Relaxed point defects in CoPAs (Pbca)

Each is one defect in a periodic cell, named by the atoms that it adds and removes. Nearby atoms may have rearranged, and its site needn't be the most stable one. Unless it was free, the lattice is the bulk crystal's, which may come from another functional.

As in place of one Co atom (As33Co31P32, charge +4), relaxed in r2SCAN:
96
Lattice="0 -11.3963 0 0 -5.6982 10.403 -11.3609 -5.6982 0" pbc="T T T"
P -4.853 -7.274 0.643
P -9.327 -15.594 0.744
P -10.561 -12.75 0.77
P -4.852 -12.727 0.765
P -9.337 -9.9 0.76
P -3.611 -9.929 0.784
P -10.587 -7.068 0.765
P -3.434 -4.192 0.765
Co -11.327 -16.425 1.122
Co -8.546 -13.585 1.118
Co -11.33 -10.729 1.123
Co -5.645 -10.722 1.135
Co -8.567 -7.884 1.127
Co -2.859 -7.897 1.117
Co -2.858 -2.172 1.133
As -5.665 -5.02 1.27
As -7.852 -11.356 1.838
As -2.132 -11.385 1.843
As -0.667 -8.541 1.829
As -0.68 -2.836 1.836
As -6.42 -13.955 1.944
As -6.384 -8.533 1.855
As -8.038 -5.75 1.878
As -2.132 -5.727 1.871
As -10.694 -17.082 3.384
As -9.216 -14.233 3.385
As -3.516 -14.223 3.4
As -10.68 -11.381 3.376
As -4.977 -11.364 3.402
As -9.218 -8.541 3.384
As -3.511 -8.546 3.38
As -4.95 -5.732 3.638
Co -8.484 -16.429 4.081
Co -5.714 -13.56 4.109
Co -0.031 -13.573 4.08
Co -8.496 -10.73 4.075
Co -2.802 -10.725 4.086
Co -5.715 -7.887 4.08
Co -0.026 -7.877 4.075
Co -2.803 -5.024 4.103
P -7.749 -12.754 4.446
P -2.033 -12.745 4.442
P -6.485 -9.913 4.434
P -0.795 -9.895 4.437
P -2.032 -7.056 4.438
P -0.789 -4.199 4.437
P -6.486 -15.589 4.472
P -7.738 -7.073 4.453
P -10.571 -18.574 5.977
P -9.325 -15.731 5.98
P -3.618 -15.72 6.005
P -10.57 -12.882 5.975
P -4.85 -12.889 5.995
P -9.334 -10.038 5.969
P -3.63 -10.033 5.981
P -4.883 -7.187 6.019
Co -8.557 -17.748 6.331
Co -11.329 -14.906 6.325
Co -8.562 -12.056 6.332
Co -2.862 -12.052 6.337
Co -11.33 -9.204 6.326
Co -5.659 -9.212 6.333
Co -2.859 -6.36 6.337
Co -5.65 -14.894 6.352
As -6.375 -17.092 7.045
As -7.848 -14.254 7.032
As -2.136 -14.243 7.037
As -6.394 -11.411 6.965
As -0.679 -11.398 7.031
As -2.137 -8.551 7.013
As -7.864 -8.537 6.986
As -0.678 -5.702 7.027
As -10.678 -19.953 8.566
As -9.206 -17.099 8.578
As -3.509 -17.1 8.581
As -4.981 -14.303 8.568
As -10.673 -14.249 8.568
As -9.228 -11.415 8.569
As -3.502 -11.417 8.577
As -4.942 -8.494 8.564
Co -8.488 -20.609 9.244
P -6.518 -10.034 9.212
Co -5.706 -17.756 9.286
Co -8.488 -14.901 9.282
Co -2.798 -14.916 9.283
Co -5.704 -12.052 9.287
Co -0.02 -12.061 9.278
Co -2.794 -9.208 9.265
Co -0.028 -6.362 9.276
P -7.728 -18.575 9.621
P -6.486 -15.74 9.638
P -0.786 -15.738 9.626
P -7.734 -12.877 9.632
P -2.02 -12.892 9.624
P -0.776 -10.036 9.613
P -2.026 -7.176 9.625

As in place of one Co atom (As33Co31P32, charge +3, atomic moments summing to 0.9 μB), relaxed in r2SCAN:
96
Lattice="0 -11.3963 0 0 -5.6982 10.403 -11.3609 -5.6982 0" pbc="T T T"
P -4.868 -7.241 0.593
P -9.341 -15.571 0.749
P -10.565 -12.748 0.77
P -4.867 -12.734 0.777
P -9.334 -9.898 0.762
P -3.619 -9.926 0.774
P -10.585 -7.064 0.76
P -3.441 -4.181 0.768
Co -11.33 -16.421 1.122
Co -8.551 -13.567 1.133
Co -11.338 -10.726 1.121
Co -5.646 -10.718 1.132
Co -8.558 -7.871 1.119
Co -2.875 -7.888 1.106
Co -2.86 -2.167 1.136
As -5.726 -4.866 1.252
As -2.139 -11.378 1.84
As -7.849 -11.348 1.837
As -6.372 -8.518 1.83
As -0.675 -8.533 1.828
As -0.677 -2.833 1.835
As -8.068 -5.739 1.886
As -2.152 -5.731 1.87
As -6.42 -13.986 1.976
As -10.695 -17.082 3.386
As -9.213 -14.226 3.393
As -3.519 -14.22 3.408
As -10.678 -11.379 3.376
As -4.98 -11.361 3.395
As -9.212 -8.542 3.379
As -3.516 -8.543 3.368
As -4.955 -5.738 3.654
Co -8.479 -16.425 4.083
Co -5.711 -13.557 4.118
Co -0.026 -13.574 4.078
Co -8.491 -10.729 4.074
Co -2.798 -10.722 4.081
Co -5.718 -7.887 4.058
Co -0.029 -7.874 4.077
Co -2.805 -5.024 4.109
P -2.03 -12.746 4.439
P -6.478 -9.909 4.433
P -0.794 -9.891 4.437
P -2.037 -7.057 4.439
P -0.786 -4.201 4.438
P -6.479 -15.587 4.475
P -7.74 -12.751 4.451
P -7.736 -7.076 4.452
P -10.559 -18.578 5.978
P -9.318 -15.733 5.984
P -3.614 -15.721 6.009
P -10.567 -12.879 5.975
P -4.859 -12.876 5.988
P -9.32 -10.036 5.973
P -3.628 -10.033 5.975
P -4.881 -7.181 6.001
Co -8.547 -17.754 6.33
Co -11.326 -14.906 6.327
Co -5.643 -14.9 6.349
Co -8.556 -12.055 6.328
Co -2.855 -12.051 6.33
Co -11.323 -9.204 6.327
Co -5.647 -9.211 6.324
Co -2.855 -6.361 6.341
As -6.366 -17.098 7.046
As -7.839 -14.254 7.029
As -2.132 -14.242 7.034
As -6.369 -11.416 6.969
As -0.673 -11.4 7.027
As -7.841 -8.553 7.008
As -2.141 -8.552 7.017
As -0.677 -5.703 7.028
As -10.672 -19.955 8.57
As -9.203 -17.109 8.578
As -3.514 -17.115 8.585
As -10.673 -14.254 8.569
As -4.976 -14.325 8.55
As -9.216 -11.413 8.566
As -3.512 -11.429 8.559
As -4.975 -8.538 8.57
Co -5.701 -12.111 9.203
Co -8.486 -20.617 9.261
Co -5.709 -17.772 9.294
Co -8.49 -14.91 9.281
Co -2.796 -14.926 9.278
Co -0.022 -12.063 9.277
Co -2.807 -9.217 9.266
Co -0.026 -6.364 9.276
P -6.497 -10.071 9.406
P -7.729 -18.584 9.629
P -6.481 -15.75 9.631
P -0.786 -15.739 9.622
P -7.722 -12.886 9.603
P -2.026 -12.894 9.616
P -0.783 -10.04 9.612
P -2.03 -7.183 9.625

As in place of one Co atom (As33Co31P32, charge +1, atomic moments summing to 0.8 μB), loosely relaxed in r2SCAN:
96
Lattice="0 -11.3963 0 0 -5.6982 10.403 -11.3609 -5.6982 0" pbc="T T T"
P -4.898 -7.136 0.595
P -9.334 -15.579 0.761
P -10.566 -12.75 0.771
P -4.871 -12.741 0.776
P -9.324 -9.896 0.76
P -3.63 -9.904 0.772
P -10.577 -7.055 0.76
P -3.435 -4.175 0.783
Co -11.335 -16.416 1.122
Co -8.551 -13.564 1.138
Co -11.325 -10.725 1.125
Co -5.647 -10.718 1.13
Co -8.554 -7.868 1.106
Co -2.882 -7.869 1.11
Co -2.853 -2.155 1.134
As -5.704 -4.89 1.305
As -2.148 -11.364 1.834
As -7.841 -11.348 1.836
As -6.358 -8.489 1.807
As -0.685 -8.527 1.825
As -0.675 -2.826 1.83
As -8.033 -5.732 1.896
As -2.144 -5.724 1.875
As -6.42 -14.009 1.973
As -10.698 -17.079 3.386
As -9.214 -14.233 3.395
As -3.52 -14.222 3.402
As -10.674 -11.379 3.375
As -4.984 -11.362 3.39
As -9.208 -8.542 3.371
As -3.529 -8.533 3.363
As -4.959 -5.72 3.642
Co -8.496 -16.43 4.092
Co -5.712 -13.565 4.109
Co -0.025 -13.575 4.077
Co -8.49 -10.73 4.071
Co -2.802 -10.719 4.077
Co -5.726 -7.894 4.053
Co -0.033 -7.875 4.077
Co -2.797 -5.018 4.128
P -7.739 -12.756 4.446
P -2.035 -12.747 4.432
P -6.473 -9.905 4.431
P -0.799 -9.892 4.438
P -7.737 -7.076 4.446
P -2.045 -7.054 4.44
P -0.78 -4.202 4.442
P -6.475 -15.605 4.488
P -10.559 -18.581 5.98
P -9.317 -15.735 5.988
P -3.615 -15.719 6.016
P -10.571 -12.881 5.974
P -4.866 -12.877 5.972
P -9.314 -10.037 5.974
P -3.63 -10.035 5.976
P -4.885 -7.181 5.983
Co -8.548 -17.764 6.332
Co -11.329 -14.908 6.33
Co -5.641 -14.902 6.348
Co -8.561 -12.059 6.315
Co -2.855 -12.055 6.323
Co -11.32 -9.206 6.33
Co -5.642 -9.215 6.325
Co -2.856 -6.362 6.349
As -6.363 -17.105 7.043
As -7.835 -14.256 7.026
As -2.134 -14.241 7.036
As -6.369 -11.425 6.953
As -0.677 -11.405 7.028
As -7.828 -8.568 7.024
As -2.148 -8.555 7.022
As -0.678 -5.704 7.032
As -4.984 -14.311 8.538
As -10.665 -19.956 8.578
As -9.2 -17.116 8.579
As -3.522 -17.116 8.586
As -10.672 -14.256 8.572
As -9.206 -11.411 8.565
As -3.528 -11.429 8.552
As -4.993 -8.569 8.588
Co -5.712 -12.141 9.1
Co -8.479 -20.626 9.27
Co -5.712 -17.778 9.294
Co -8.492 -14.918 9.274
Co -2.803 -14.923 9.278
Co -0.026 -12.061 9.279
Co -2.8 -9.216 9.271
Co -0.026 -6.362 9.274
P -6.466 -10.11 9.512
P -7.728 -18.594 9.632
P -6.474 -15.747 9.626
P -0.789 -15.733 9.624
P -7.711 -12.894 9.577
P -2.039 -12.889 9.618
P -0.783 -10.039 9.62
P -2.032 -7.179 9.625

As in place of one Co atom (As33Co31P32, charge +5, atomic moments summing to 0.9 μB), relaxed in r2SCAN:
96
Lattice="0 -11.3963 0 0 -5.6982 10.403 -11.3609 -5.6982 0" pbc="T T T"
P -9.34 -15.575 0.726
P -4.833 -12.717 0.748
P -4.848 -7.282 0.656
P -10.562 -12.746 0.77
P -9.346 -9.896 0.757
P -3.608 -9.929 0.784
P -10.591 -7.074 0.759
P -3.415 -4.187 0.771
Co -11.323 -16.426 1.117
Co -8.545 -13.583 1.117
Co -11.336 -10.728 1.124
Co -5.644 -10.725 1.137
Co -8.564 -7.883 1.135
Co -2.85 -7.898 1.118
Co -2.853 -2.17 1.131
As -5.642 -5.049 1.189
As -2.129 -11.385 1.845
As -7.857 -11.345 1.847
As -0.661 -8.544 1.832
As -0.677 -2.839 1.839
As -6.434 -13.877 1.946
As -6.385 -8.541 1.861
As -8.11 -5.751 1.904
As -2.126 -5.743 1.873
As -10.701 -17.09 3.388
As -9.217 -14.235 3.39
As -3.517 -14.224 3.397
As -10.682 -11.384 3.381
As -4.974 -11.363 3.407
As -3.506 -8.552 3.381
As -9.219 -8.548 3.392
As -4.952 -5.754 3.649
Co -8.481 -16.431 4.084
Co -5.719 -13.565 4.102
Co -0.031 -13.576 4.079
Co -8.496 -10.735 4.08
Co -2.795 -10.729 4.087
Co -5.712 -7.895 4.082
Co -0.026 -7.878 4.077
Co -2.81 -5.031 4.095
P -2.032 -12.75 4.444
P -6.487 -9.919 4.44
P -0.794 -9.892 4.442
P -2.031 -7.061 4.442
P -0.793 -4.201 4.437
P -6.492 -15.59 4.46
P -7.752 -12.758 4.455
P -7.736 -7.081 4.459
P -10.568 -18.576 5.978
P -9.326 -15.733 5.984
P -3.617 -15.721 6.003
P -10.568 -12.883 5.978
P -4.848 -12.889 5.99
P -9.335 -10.042 5.972
P -3.627 -10.035 5.983
P -4.881 -7.188 6.024
Co -8.553 -17.748 6.332
Co -11.328 -14.906 6.329
Co -5.648 -14.895 6.344
Co -8.56 -12.06 6.339
Co -2.862 -12.054 6.336
Co -11.331 -9.205 6.325
Co -5.659 -9.215 6.335
Co -2.858 -6.36 6.336
As -6.373 -17.091 7.046
As -7.847 -14.256 7.035
As -2.133 -14.243 7.034
As -6.392 -11.411 6.969
As -0.677 -11.398 7.029
As -7.865 -8.537 6.983
As -2.135 -8.549 7.013
As -0.678 -5.701 7.024
As -10.681 -19.948 8.563
As -9.207 -17.095 8.578
As -3.507 -17.095 8.578
As -4.983 -14.303 8.571
As -10.673 -14.247 8.568
As -9.228 -11.412 8.571
As -3.499 -11.419 8.575
As -4.935 -8.486 8.56
Co -8.492 -20.603 9.239
P -6.521 -10.02 9.2
Co -5.706 -17.751 9.284
Co -8.489 -14.898 9.286
Co -2.796 -14.913 9.283
Co -0.019 -12.06 9.278
Co -5.702 -12.04 9.307
Co -2.798 -9.21 9.267
Co -0.026 -6.361 9.275
P -7.729 -18.572 9.615
P -6.489 -15.738 9.639
P -0.786 -15.738 9.62
P -7.735 -12.876 9.637
P -2.017 -12.891 9.623
P -0.778 -10.037 9.61
P -2.024 -7.175 9.619

P in place of one Co atom (As32Co31P33, charge +2), loosely relaxed in r2SCAN:
96
Lattice="0 -11.3963 0 0 -5.6982 10.403 -11.3609 -5.6982 0" pbc="T T T"
P -4.875 -7.207 0.595
P -9.34 -15.578 0.771
P -10.571 -12.748 0.776
P -4.875 -12.737 0.779
P -9.334 -9.893 0.767
P -3.627 -9.923 0.772
P -10.581 -7.058 0.77
P -3.516 -4.177 0.771
Co -11.337 -16.42 1.128
Co -8.556 -13.563 1.143
Co -11.342 -10.723 1.124
Co -5.651 -10.719 1.132
Co -8.555 -7.865 1.121
Co -2.889 -7.883 1.105
Co -2.868 -2.169 1.134
P -5.762 -4.763 1.245
As -2.146 -11.377 1.839
As -7.851 -11.346 1.839
As -6.373 -8.501 1.83
As -0.684 -8.531 1.83
As -0.686 -2.83 1.834
As -7.987 -5.701 1.871
As -2.177 -5.714 1.859
As -6.418 -14.026 1.973
As -10.691 -17.081 3.388
As -9.215 -14.229 3.4
As -3.525 -14.22 3.403
As -10.681 -11.38 3.377
As -4.989 -11.364 3.395
As -9.215 -8.537 3.382
As -3.524 -8.546 3.369
As -4.961 -5.729 3.551
Co -8.483 -16.43 4.085
Co -5.714 -13.561 4.112
Co -0.033 -13.576 4.082
Co -8.494 -10.728 4.079
Co -2.805 -10.724 4.08
Co -5.724 -7.892 4.064
Co -0.035 -7.877 4.079
Co -2.808 -5.025 4.107
P -2.037 -12.749 4.438
P -6.48 -9.91 4.441
P -0.797 -9.898 4.439
P -2.044 -7.057 4.433
P -0.789 -4.203 4.441
P -6.468 -15.604 4.464
P -7.741 -12.753 4.457
P -7.739 -7.076 4.452
P -10.564 -18.583 5.982
P -9.318 -15.736 5.984
P -3.625 -15.731 6
P -10.571 -12.883 5.979
P -4.87 -12.878 5.98
P -9.321 -10.039 5.982
P -3.632 -10.039 5.978
P -4.888 -7.188 5.983
Co -8.55 -17.762 6.334
Co -11.33 -14.91 6.33
Co -5.646 -14.908 6.344
Co -8.559 -12.06 6.33
Co -2.861 -12.058 6.329
Co -11.327 -9.209 6.332
Co -5.648 -9.223 6.336
Co -2.864 -6.367 6.339
As -6.367 -17.108 7.04
As -7.841 -14.258 7.03
As -2.143 -14.25 7.031
As -6.362 -11.429 6.988
As -0.68 -11.405 7.03
As -7.837 -8.569 7.032
As -2.149 -8.557 7.021
As -0.683 -5.709 7.031
As -10.67 -19.958 8.58
As -9.204 -17.113 8.583
As -3.52 -17.123 8.583
As -10.678 -14.258 8.573
As -4.978 -14.327 8.55
As -9.211 -11.409 8.574
As -3.518 -11.43 8.561
As -4.996 -8.565 8.586
Co -5.697 -12.118 9.197
Co -8.489 -20.621 9.284
Co -5.714 -17.777 9.295
Co -8.493 -14.912 9.282
Co -2.799 -14.93 9.278
Co -0.025 -12.064 9.281
Co -2.815 -9.221 9.273
Co -0.029 -6.367 9.28
P -7.734 -18.59 9.635
P -6.482 -15.752 9.629
P -0.788 -15.741 9.626
P -7.719 -12.884 9.608
P -2.032 -12.897 9.617
P -6.467 -10.077 9.563
P -0.793 -10.042 9.619
P -2.036 -7.188 9.627

P in place of one Co atom (As32Co31P33, charge +4), loosely relaxed in r2SCAN:
96
Lattice="0 -11.3963 0 0 -5.6982 10.403 -11.3609 -5.6982 0" pbc="T T T"
P -4.858 -7.234 0.692
P -9.317 -15.607 0.756
P -10.565 -12.753 0.771
P -4.864 -12.731 0.772
P -9.339 -9.905 0.767
P -3.617 -9.927 0.785
P -10.587 -7.071 0.772
P -3.5 -4.205 0.764
Co -11.326 -16.43 1.126
Co -8.549 -13.591 1.12
Co -11.338 -10.731 1.125
Co -5.649 -10.721 1.139
Co -8.568 -7.888 1.133
Co -2.863 -7.894 1.123
Co -2.872 -2.185 1.135
P -5.647 -5.042 1.238
As -7.853 -11.366 1.837
As -2.139 -11.389 1.841
As -0.669 -8.545 1.832
As -0.688 -2.839 1.837
As -6.412 -14.016 1.929
As -6.389 -8.535 1.862
As -7.973 -5.745 1.863
As -2.149 -5.716 1.863
As -10.689 -17.083 3.384
As -9.22 -14.232 3.386
As -3.52 -14.221 3.401
As -10.685 -11.382 3.378
As -4.983 -11.367 3.401
As -9.223 -8.539 3.388
As -3.513 -8.549 3.385
As -4.96 -5.725 3.597
Co -8.485 -16.428 4.078
Co -5.716 -13.562 4.105
Co -0.036 -13.574 4.084
Co -8.499 -10.729 4.079
Co -2.806 -10.727 4.087
Co -5.716 -7.879 4.08
Co -0.032 -7.877 4.077
Co -2.814 -5.026 4.095
P -7.75 -12.753 4.444
P -2.035 -12.744 4.444
P -6.488 -9.911 4.436
P -0.796 -9.899 4.436
P -2.037 -7.056 4.438
P -0.796 -4.2 4.437
P -6.494 -15.584 4.462
P -7.743 -7.07 4.453
P -10.574 -18.575 5.98
P -9.328 -15.731 5.979
P -3.626 -15.724 6.003
P -10.573 -12.883 5.977
P -4.857 -12.89 5.998
P -9.337 -10.04 5.973
P -3.633 -10.034 5.98
P -4.887 -7.184 6.018
Co -8.559 -17.747 6.334
Co -11.334 -14.908 6.327
Co -5.656 -14.897 6.348
Co -8.563 -12.058 6.338
Co -2.868 -12.055 6.339
Co -11.335 -9.207 6.329
Co -5.662 -9.212 6.335
Co -2.866 -6.36 6.337
As -6.377 -17.091 7.048
As -7.852 -14.256 7.035
As -2.141 -14.246 7.037
As -6.394 -11.406 6.977
As -0.683 -11.399 7.033
As -2.143 -8.552 7.016
As -7.868 -8.538 6.992
As -0.684 -5.705 7.03
As -10.683 -19.955 8.57
As -9.211 -17.098 8.581
As -3.514 -17.1 8.586
As -10.679 -14.252 8.571
As -4.984 -14.295 8.574
As -9.232 -11.416 8.575
As -3.506 -11.417 8.583
As -4.95 -8.492 8.569
P -6.524 -10.025 9.248
Co -8.491 -20.608 9.254
Co -5.712 -17.753 9.29
Co -8.491 -14.902 9.286
Co -2.801 -14.913 9.287
Co -0.023 -12.063 9.28
Co -5.707 -12.034 9.323
Co -2.806 -9.213 9.271
Co -0.033 -6.367 9.281
P -7.733 -18.572 9.626
P -6.488 -15.736 9.642
P -0.788 -15.742 9.631
P -7.74 -12.875 9.645
P -2.024 -12.892 9.629
P -0.785 -10.038 9.619
P -2.035 -7.182 9.631

P in place of one Co atom (As32Co31P33, charge +3, atomic moments summing to 0.8 μB), loosely relaxed in r2SCAN:
96
Lattice="0 -11.3963 0 0 -5.6982 10.403 -11.3609 -5.6982 0" pbc="T T T"
P -4.873 -7.22 0.6
P -9.341 -15.573 0.762
P -10.569 -12.749 0.774
P -4.873 -12.733 0.779
P -9.336 -9.894 0.768
P -3.624 -9.925 0.774
P -10.583 -7.064 0.766
P -3.508 -4.177 0.775
Co -11.332 -16.424 1.127
Co -8.554 -13.566 1.14
Co -11.347 -10.725 1.123
Co -5.651 -10.718 1.133
Co -8.551 -7.864 1.123
Co -2.885 -7.886 1.107
Co -2.872 -2.171 1.137
P -5.753 -4.766 1.219
As -2.144 -11.38 1.84
As -7.853 -11.349 1.838
As -6.372 -8.515 1.831
As -0.681 -8.534 1.829
As -0.684 -2.833 1.836
As -8.022 -5.716 1.881
As -2.175 -5.721 1.86
As -6.413 -14.024 1.968
As -10.693 -17.083 3.388
As -9.217 -14.224 3.396
As -3.524 -14.218 3.408
As -10.683 -11.381 3.378
As -4.987 -11.363 3.394
As -9.214 -8.539 3.382
As -3.518 -8.548 3.372
As -4.964 -5.738 3.615
Co -8.479 -16.426 4.083
Co -5.714 -13.561 4.113
Co -0.03 -13.576 4.081
Co -8.494 -10.726 4.078
Co -2.803 -10.725 4.082
Co -5.72 -7.881 4.062
Co -0.034 -7.876 4.078
Co -2.813 -5.028 4.099
P -2.033 -12.747 4.44
P -6.482 -9.909 4.438
P -0.796 -9.895 4.439
P -2.043 -7.061 4.437
P -0.791 -4.202 4.44
P -6.486 -15.586 4.464
P -7.742 -12.75 4.454
P -7.742 -7.077 4.457
P -10.562 -18.582 5.981
P -9.321 -15.736 5.986
P -3.62 -15.728 6.004
P -10.569 -12.882 5.978
P -4.867 -12.877 5.984
P -9.321 -10.038 5.98
P -3.632 -10.038 5.978
P -4.883 -7.186 6.002
Co -8.55 -17.757 6.334
Co -11.331 -14.908 6.33
Co -5.645 -14.909 6.341
Co -8.557 -12.058 6.33
Co -2.86 -12.056 6.33
Co -11.326 -9.209 6.33
Co -5.65 -9.215 6.331
Co -2.861 -6.365 6.339
As -6.368 -17.103 7.047
As -7.842 -14.257 7.03
As -2.137 -14.247 7.032
As -6.365 -11.422 6.981
As -0.676 -11.404 7.029
As -7.841 -8.562 7.025
As -2.148 -8.557 7.023
As -0.681 -5.708 7.029
As -4.977 -14.329 8.549
As -10.671 -19.96 8.576
As -9.206 -17.11 8.583
As -3.519 -17.121 8.586
As -10.679 -14.258 8.574
As -9.215 -11.412 8.571
As -3.515 -11.433 8.561
As -4.99 -8.554 8.582
Co -5.697 -12.118 9.208
Co -8.485 -20.622 9.281
Co -5.714 -17.776 9.296
Co -8.492 -14.911 9.284
Co -2.799 -14.93 9.278
Co -0.024 -12.065 9.28
Co -2.822 -9.224 9.276
Co -0.029 -6.368 9.28
P -6.481 -10.083 9.511
P -7.732 -18.586 9.634
P -6.484 -15.752 9.629
P -0.787 -15.743 9.625
P -7.721 -12.885 9.605
P -2.028 -12.898 9.618
P -0.794 -10.044 9.616
P -2.036 -7.19 9.628

P in place of one Co atom (As32Co31P33, charge +1, atomic moments summing to 0.8 μB), relaxed in r2SCAN:
96
Lattice="0 -11.3963 0 0 -5.6982 10.403 -11.3609 -5.6982 0" pbc="T T T"
P -4.913 -7.067 0.629
P -9.328 -15.594 0.777
P -10.567 -12.751 0.773
P -4.877 -12.742 0.78
P -9.327 -9.896 0.766
P -3.637 -9.896 0.773
P -10.577 -7.054 0.765
P -3.5 -4.176 0.792
Co -11.338 -16.419 1.128
Co -8.549 -13.574 1.141
Co -11.333 -10.726 1.126
Co -5.65 -10.714 1.131
Co -8.553 -7.865 1.111
Co -2.891 -7.857 1.112
Co -2.864 -2.16 1.135
P -5.694 -4.878 1.292
As -7.842 -11.353 1.835
As -2.155 -11.362 1.834
As -6.361 -8.478 1.812
As -0.691 -8.526 1.826
As -0.681 -2.826 1.83
As -7.973 -5.716 1.887
As -2.162 -5.709 1.87
As -6.407 -14.062 1.959
As -10.695 -17.079 3.388
As -9.219 -14.233 3.395
As -3.522 -14.219 3.402
As -10.679 -11.379 3.376
As -4.991 -11.363 3.389
As -9.212 -8.538 3.373
As -3.533 -8.532 3.367
As -4.97 -5.703 3.576
Co -8.498 -16.431 4.092
Co -5.714 -13.57 4.1
Co -0.032 -13.576 4.08
Co -8.494 -10.728 4.073
Co -2.809 -10.719 4.078
Co -5.727 -7.881 4.061
Co -0.039 -7.875 4.079
Co -2.805 -5.019 4.119
P -7.74 -12.756 4.443
P -2.038 -12.745 4.434
P -6.479 -9.901 4.435
P -0.802 -9.895 4.439
P -2.05 -7.054 4.439
P -0.787 -4.202 4.443
P -6.481 -15.604 4.476
P -7.743 -7.074 4.451
P -10.564 -18.585 5.983
P -9.321 -15.737 5.989
P -3.624 -15.725 6.01
P -10.575 -12.882 5.976
P -4.875 -12.88 5.969
P -9.316 -10.041 5.979
P -3.635 -10.038 5.98
P -4.889 -7.188 5.989
Co -8.552 -17.766 6.337
Co -11.334 -14.909 6.332
Co -5.646 -14.91 6.341
Co -8.561 -12.064 6.315
Co -2.861 -12.058 6.323
Co -11.324 -9.21 6.334
Co -5.649 -9.219 6.334
Co -2.865 -6.365 6.346
As -6.367 -17.111 7.045
As -7.84 -14.26 7.027
As -2.142 -14.246 7.035
As -6.37 -11.43 6.962
As -0.682 -11.407 7.029
As -7.832 -8.575 7.038
As -2.155 -8.558 7.027
As -0.684 -5.709 7.033
As -4.989 -14.309 8.538
As -10.664 -19.963 8.584
As -9.203 -17.119 8.585
As -3.526 -17.118 8.588
As -10.681 -14.26 8.576
As -9.207 -11.414 8.569
As -3.532 -11.431 8.553
As -5.005 -8.582 8.606
Co -5.714 -12.145 9.106
Co -8.475 -20.635 9.292
Co -5.715 -17.778 9.297
Co -8.497 -14.92 9.278
Co -2.807 -14.922 9.279
Co -0.027 -12.065 9.281
Co -2.814 -9.222 9.281
Co -0.031 -6.364 9.277
P -7.729 -18.599 9.635
P -6.477 -15.746 9.625
P -0.792 -15.735 9.63
P -7.712 -12.897 9.58
P -2.043 -12.89 9.618
P -6.445 -10.129 9.597
P -0.793 -10.043 9.624
P -2.039 -7.184 9.628

P in place of one Co atom (As32Co31P33, charge +5, atomic moments summing to 0.9 μB), relaxed in r2SCAN:
96
Lattice="0 -11.3963 0 0 -5.6982 10.403 -11.3609 -5.6982 0" pbc="T T T"
P -9.339 -15.583 0.735
P -4.833 -12.716 0.741
P -4.859 -7.242 0.694
P -10.569 -12.747 0.773
P -9.356 -9.894 0.753
P -3.613 -9.927 0.785
P -10.595 -7.079 0.766
P -3.476 -4.211 0.768
Co -11.326 -16.431 1.121
Co -8.549 -13.586 1.123
Co -11.343 -10.728 1.126
Co -5.647 -10.726 1.138
Co -8.563 -7.886 1.138
Co -2.855 -7.896 1.124
P -5.586 -5.143 1.112
Co -2.873 -2.19 1.134
As -2.137 -11.391 1.844
As -0.667 -8.546 1.835
As -0.689 -2.845 1.842
As -7.864 -11.341 1.856
As -6.389 -8.543 1.865
As -8.068 -5.743 1.893
As -2.139 -5.741 1.871
As -6.447 -13.824 1.961
As -10.697 -17.09 3.388
As -9.222 -14.235 3.396
As -3.524 -14.226 3.398
As -10.686 -11.384 3.386
As -4.975 -11.358 3.414
As -3.508 -8.551 3.385
As -9.223 -8.546 3.395
As -4.956 -5.743 3.617
Co -8.479 -16.431 4.08
Co -5.726 -13.559 4.103
Co -0.035 -13.577 4.082
Co -8.5 -10.734 4.086
Co -2.796 -10.731 4.088
Co -5.716 -7.889 4.077
Co -0.03 -7.878 4.081
Co -2.814 -5.031 4.096
P -6.49 -15.589 4.449
P -2.036 -12.752 4.446
P -6.491 -9.915 4.445
P -0.794 -9.895 4.442
P -2.036 -7.061 4.445
P -0.797 -4.202 4.44
P -7.76 -12.757 4.466
P -7.74 -7.08 4.459
P -10.57 -18.577 5.98
P -9.328 -15.734 5.983
P -3.623 -15.723 6.003
P -10.572 -12.883 5.983
P -4.856 -12.886 5.998
P -9.338 -10.04 5.98
P -3.629 -10.034 5.983
P -4.883 -7.182 6.015
Co -8.554 -17.748 6.332
Co -11.332 -14.908 6.331
Co -5.651 -14.895 6.341
Co -8.562 -12.058 6.348
Co -2.866 -12.055 6.338
Co -11.333 -9.206 6.329
Co -5.658 -9.212 6.335
Co -2.862 -6.36 6.339
As -6.374 -17.092 7.044
As -7.849 -14.257 7.036
As -2.137 -14.246 7.036
As -6.39 -11.401 6.984
As -0.681 -11.4 7.032
As -2.141 -8.551 7.018
As -7.862 -8.541 6.994
As -0.683 -5.703 7.028
As -10.684 -19.951 8.568
As -9.212 -17.097 8.58
As -3.511 -17.099 8.58
As -10.682 -14.251 8.572
As -4.986 -14.296 8.573
As -9.233 -11.414 8.578
As -3.502 -11.424 8.572
As -4.95 -8.495 8.562
Co -8.493 -20.606 9.253
Co -5.71 -17.751 9.283
Co -8.493 -14.901 9.286
Co -2.801 -14.915 9.286
Co -0.024 -12.062 9.281
Co -5.706 -12.033 9.319
P -6.522 -10.022 9.273
Co -2.815 -9.219 9.273
Co -0.034 -6.367 9.281
P -7.734 -18.573 9.614
P -6.491 -15.737 9.638
P -0.79 -15.741 9.623
P -7.738 -12.877 9.638
P -2.023 -12.895 9.626
P -0.79 -10.041 9.615
P -2.035 -7.185 9.625
